Relaxed crystal structures

KCuMn2O6 (Cmcm), relaxed in r2SCAN+U:
{"group": "Cmcm", "cell": {"a": 8.615, "b": 4.974, "c": 12.811}, "sites": [["K", "4c", 0, 0.6892, 0.25], ["Cu", "4a", 0, 0, 0], ["Mn", "8e", 0.3329, 0, 0], ["O", "8f", 0, 0.3461, 0.0771], ["O", "16h", 0.3281, 0.3271, 0.077]]}

KCu2MnO6 (Cmcm), relaxed in r2SCAN+U:
{"group": "Cmcm", "cell": {"a": 8.686, "b": 4.944, "c": 12.821}, "sites": [["K", "4c", 0, 0.6516, 0.25], ["Mn", "4a", 0, 0, 0], ["Cu", "8e", 0.334, 0, 0], ["O", "8f", 0, 0.3227, 0.0782], ["O", "16h", 0.3385, 0.3311, 0.0766]]}

KCuMn2O6 (C2/m), relaxed in r2SCAN+U:
{"group": "C2/m", "cell": {"a": 4.975, "b": 8.615, "c": 6.674, "beta": 106.31}, "sites": [["K", "2d", 0, 0.5, 0.5], ["Cu", "2a", 0, 0, 0], ["Mn", "4g", 0, 0.3329, 0], ["O", "4i", 0.712, 0, 0.1542], ["O", "8j", 0.7309, 0.3281, 0.154]]}

K2Cu3Mn3O12 (P2), relaxed in r2SCAN+U:
{"group": "P2", "cell": {"a": 4.96, "b": 8.658, "c": 6.659, "beta": 105.86}, "sites": [["K", "1b", 0, 0.5, 0.5], ["K", "1d", 0.5, -0.0044, 0.5], ["Cu", "1a", 0, 0.0032, 0], ["Cu", "1c", 0.5, 0.5038, 0], ["Cu", "1a", 0, 0.3345, 0], ["Mn", "1a", 0, 0.6699, 0], ["Mn", "1c", 0.5, 0.8352, 0], ["Mn", "1c", 0.5, 0.1675, 0], ["O", "2e", 0.7114, 0.0019, 0.1544], ["O", "2e", 0.733, 0.331, 0.1491], ["O", "2e", 0.7286, 0.675, 0.1547], ["O", "2e", 0.2157, 0.5082, 0.1565], ["O", "2e", 0.2366, 0.1687, 0.1566], ["O", "2e", 0.2295, 0.831, 0.1537]]}
